Relaxed crystal structures

Zn2(NH2)F3 (P21), relaxed in HSE06:
{"group": "P2_1", "cell": {"a": 5.622, "b": 8.575, "c": 5.171, "beta": 83.32}, "sites": [["Zn", "2a", 0.6725, 0.623, 0.8076], ["Zn", "2a", 0.1946, 0.851, 0.7346], ["N", "2a", 0.3599, 0.7037, 0.9398], ["H", "2a", 0.2395, 0.6164, 0.9845], ["H", "2a", 0.3718, 0.759, 0.1121], ["F", "2a", 0.8933, 0.7738, 0.6406], ["F", "2a", 0.8742, 0.5398, 0.0596], ["F", "2a", 0.659, 0.4367, 0.5921]]}

Zn2(NH2)F3 (Pmmn), relaxed in HSE06:
{"group": "Pmmn", "origin": 2, "cell": {"a": 4.162, "b": 6.843, "c": 6.586}, "sites": [["Zn", "4e", 0.25, 0.0137, 0.1858], ["N", "2a", 0.25, 0.25, 0.3504], ["H", "4f", 0.0573, 0.25, 0.4451], ["F", "2b", 0.25, 0.75, 0.3022], ["F", "4e", 0.25, 0.5012, 0.8831]]}

ZnF2 (P21/m), relaxed in HSE06:
{"group": "P2_1/m", "cell": {"a": 3.465, "b": 3.645, "c": 5.687, "beta": 82.46}, "sites": [["Zn", "2e", 0.8061, 0.25, 0.2377], ["F", "2e", 0.7739, 0.75, 0.0996], ["F", "2e", 0.27, 0.25, 0.3929]]}

Zn2(NH2)F3 (Cmcm), relaxed in HSE06:
{"group": "Cmcm", "cell": {"a": 4.176, "b": 9.909, "c": 10.25}, "sites": [["Zn", "8f", 0, 0.2887, 0.1133], ["N", "4c", 0, 0.4247, 0.25], ["F", "4c", 0, 0.1414, 0.25], ["F", "8f", 0, 0.2213, 0.9344], ["H", "8g", 0.1934, 0.487, 0.25]]}

Zn4(NH2)(OH)2F5 (Pm), relaxed in HSE06:
{"group": "Pm", "cell": {"a": 4.14, "b": 6.825, "c": 6.363, "beta": 90.52}, "sites": [["N", "1a", 0, 0, 0], ["H", "1a", 0.1837, 0, 0.107], ["H", "1a", 0.7989, 0, 0.0901], ["H", "1b", 0.32, 0.5, 0.1928], ["H", "1b", 0.8289, 0.5, 0.0941], ["Zn", "2c", 0.012, 0.249, 0.8502], ["Zn", "2c", 0.5051, 0.2646, 0.4621], ["O", "1b", 0.0126, 0.5, 0.9991], ["O", "1b", 0.5029, 0.5, 0.2928], ["F", "1a", 0.4989, 0, 0.3448], ["F", "2c", 0.0017, 0.2588, 0.5274], ["F", "2c", 0.5044, 0.2621, 0.7715]]}

Zn(OH)F (P212121), relaxed in HSE06:
{"group": "P2_12_12_1", "cell": {"a": 5.166, "b": 4.577, "c": 6.158}, "sites": [["Zn", "4a", -0.2269, 0.4796, 0.6244], ["F", "4a", 0.092, 0.2658, 0.1251], ["O", "4a", 0.1197, 0.2469, 0.628], ["H", "4a", 0.2356, 0.4144, 0.6364]]}

Zn(OH)F (Pnma), relaxed in HSE06:
{"group": "Pnma", "cell": {"a": 8.974, "b": 3.148, "c": 5.339}, "sites": [["Zn", "4c", 0.1531, 0.25, 0.1036], ["O", "4c", 0.2264, 0.25, 0.4648], ["H", "4c", 0.1355, 0.25, 0.5649], ["F", "4c", 0.0042, 0.25, 0.8002]]}

Zn4(NH2)2ClF5 (Pm), relaxed in r2SCAN:
{"group": "Pm", "cell": {"a": 6.207, "b": 4.083, "c": 8.011, "beta": 90.59}, "sites": [["Zn", "1a", 0.86, 0, 0.115], ["Zn", "1a", 0.2921, 0, 0.8797], ["N", "1a", 0.1728, 0, 0.1038], ["H", "2c", 0.2307, 0.1961, 0.1687], ["Cl", "1a", 0.6664, 0, 0.8697], ["F", "1a", 0.6618, 0, 0.3114], ["F", "1a", 0.2167, 0, 0.6343], ["Zn", "1b", 0.1575, 0.5, 0.5801], ["Zn", "1b", 0.6596, 0.5, 0.3766], ["N", "1b", 0.8441, 0.5, 0.5725], ["H", "2c", 0.8002, 0.3059, 0.6442], ["F", "1b", 0.3459, 0.5, 0.389], ["F", "1b", 0.2526, 0.5, 0.825], ["F", "1b", 0.8175, 0.5, 0.1601]]}

Zn8(NH2)3(OH)2F11 (P1), relaxed in HSE06:
{"group": "P1", "cell": {"a": 4.145, "b": 12.088, "c": 7.357, "alpha": 89.33, "beta": 90.09, "gamma": 89.73}, "sites": [["Zn", "1a", 0, 0.4266, 0.104], ["Zn", "1a", 0.0014, 0.9346, 0.114], ["Zn", "1a", -0.0041, 0.1845, 0.902], ["Zn", "1a", 0.0068, 0.675, 0.9179], ["Zn", "1a", 0.4993, 0.0731, 0.6224], ["Zn", "1a", 0.5062, 0.5751, 0.6294], ["Zn", "1a", 0.5029, 0.333, 0.4099], ["Zn", "1a", 0.5032, 0.8304, 0.403], ["N", "1a", -0.0009, 0.0949, 0.1256], ["N", "1a", 0.0066, 0.5865, 0.1384], ["N", "1a", 0.5021, 0.9124, 0.6283], ["H", "1a", 0.1921, 0.1177, 0.2017], ["H", "1a", 0.8071, 0.1175, 0.2029], ["H", "1a", 0.2009, 0.607, 0.215], ["H", "1a", 0.8154, 0.6091, 0.216], ["H", "1a", 0.3099, 0.888, 0.7041], ["H", "1a", 0.6955, 0.8881, 0.7042], ["O", "1a", -0.0033, 0.3459, 0.8763], ["O", "1a", 0.5102, 0.4159, 0.6337], ["H", "1a", 0.1811, 0.3671, 0.8021], ["H", "1a", 0.687, 0.3902, 0.7125], ["F", "1a", 0.0035, 0.8361, 0.905], ["F", "1a", 0.0073, 0.3448, 0.3531], ["F", "1a", 0.003, 0.8361, 0.3378], ["F", "1a", -0.0003, 0.0993, 0.6651], ["F", "1a", 0.008, 0.5992, 0.6738], ["F", "1a", 0.5027, 0.1725, 0.4103], ["F", "1a", 0.5052, 0.6668, 0.4112], ["F", "1a", 0.4984, 0.1707, 0.8395], ["F", "1a", 0.5068, 0.6658, 0.8526], ["F", "1a", 0.5063, 0.3966, 0.16], ["F", "1a", 0.5019, 0.9039, 0.1583]]}

Zn2PH2F3 (Pmmn), relaxed in HSE06:
{"group": "Pmmn", "origin": 2, "cell": {"a": 4.21, "b": 7.538, "c": 7.622}, "sites": [["Zn", "4e", 0.25, 0.9929, 0.1613], ["P", "2a", 0.25, 0.25, 0.329], ["H", "4f", 0.9979, 0.25, 0.4497], ["F", "2b", 0.25, 0.75, 0.239], ["F", "4e", 0.25, 0.4965, 0.9]]}

NH4ZnF3 (P-4m2), relaxed in HSE06:
{"group": "P-4m2", "cell": {"a": 4.207, "c": 4.002}, "sites": [["N", "1a", 0, 0, 0], ["H", "4j", 0.1978, 0, 0.1487], ["Zn", "1c", 0.5, 0.5, 0.5], ["F", "1b", 0.5, 0.5, 0], ["F", "2g", 0, 0.5, 0.5309]]}

Zn8(NH2)3(OH)2F11 (Pm), relaxed in HSE06:
{"group": "Pm", "cell": {"a": 4.152, "b": 13.652, "c": 6.459, "beta": 89.76}, "sites": [["Zn", "2c", 0.25, 0.1242, 0.195], ["Zn", "2c", 0.257, 0.3663, 0.1589], ["Zn", "2c", 0.7544, 0.118, 0.8098], ["Zn", "2c", 0.7591, 0.3821, 0.7831], ["N", "2c", 0.2585, 0.2514, 0.3347], ["H", "2c", 0.0691, 0.2535, 0.4346], ["H", "2c", 0.4544, 0.2527, 0.4282], ["N", "1b", 0.7589, 0.5, 0.6146], ["H", "1b", 0.5652, 0.5, 0.519], ["H", "1b", 0.9517, 0.5, 0.5172], ["O", "1a", 0.249, 0, 0.3452], ["O", "1a", 0.7557, 0, 0.6428], ["H", "1a", 0.4308, 0, 0.4403], ["H", "1a", 0.9368, 0, 0.5448], ["F", "2c", 0.7597, 0.2463, 0.6791], ["F", "1b", 0.2574, 0.5, 0.272], ["F", "2c", 0.7567, 0.1185, 0.1153], ["F", "2c", 0.7578, 0.3733, 0.0904], ["F", "2c", 0.2583, 0.1204, 0.8771], ["F", "2c", 0.2588, 0.3751, 0.8503]]}

Zn8(NH2)3(OH)2F11 (P1), relaxed in HSE06:
{"group": "P1", "cell": {"a": 8.312, "b": 6.043, "c": 7.376, "alpha": 89.46, "beta": 90.05, "gamma": 89.89}, "sites": [["Zn", "1a", 0, 0.853, 0.108], ["Zn", "1a", 0.4977, 0.8554, 0.0894], ["Zn", "1a", 0.0006, 0.3431, 0.8976], ["Zn", "1a", 0.4966, 0.3584, 0.9021], ["Zn", "1a", 0.2515, 0.1407, 0.6116], ["Zn", "1a", 0.7463, 0.143, 0.6184], ["Zn", "1a", 0.2532, 0.6566, 0.3955], ["Zn", "1a", 0.7462, 0.6564, 0.3926], ["N", "1a", 0.0047, 0.1744, 0.1234], ["N", "1a", 0.4926, 0.1742, 0.1198], ["N", "1a", 0.2468, 0.8213, 0.6188], ["H", "1a", 0.1007, 0.2211, 0.1991], ["H", "1a", 0.9084, 0.2201, 0.1992], ["H", "1a", 0.3966, 0.2171, 0.197], ["H", "1a", 0.5886, 0.2164, 0.1976], ["H", "1a", 0.1465, 0.7754, 0.688], ["H", "1a", 0.3393, 0.769, 0.6999], ["O", "1a", 0.5077, 0.6751, 0.8766], ["O", "1a", 0.7507, 0.8216, 0.6183], ["H", "1a", 0.595, 0.719, 0.7967], ["H", "1a", 0.8392, 0.7722, 0.6939], ["F", "1a", 0.9851, 0.6704, 0.8877], ["F", "1a", 0.2523, 0.3323, 0.398], ["F", "1a", 0.7451, 0.3331, 0.4032], ["F", "1a", -0.005, 0.6669, 0.3372], ["F", "1a", 0.5033, 0.6795, 0.3312], ["F", "1a", -0.0057, 0.1891, 0.6563], ["F", "1a", 0.5027, 0.1913, 0.6621], ["F", "1a", 0.2446, 0.3351, 0.8283], ["F", "1a", 0.7524, 0.3186, 0.8441], ["F", "1a", 0.2461, 0.7777, 0.1443], ["F", "1a", 0.7523, 0.8137, 0.1552]]}
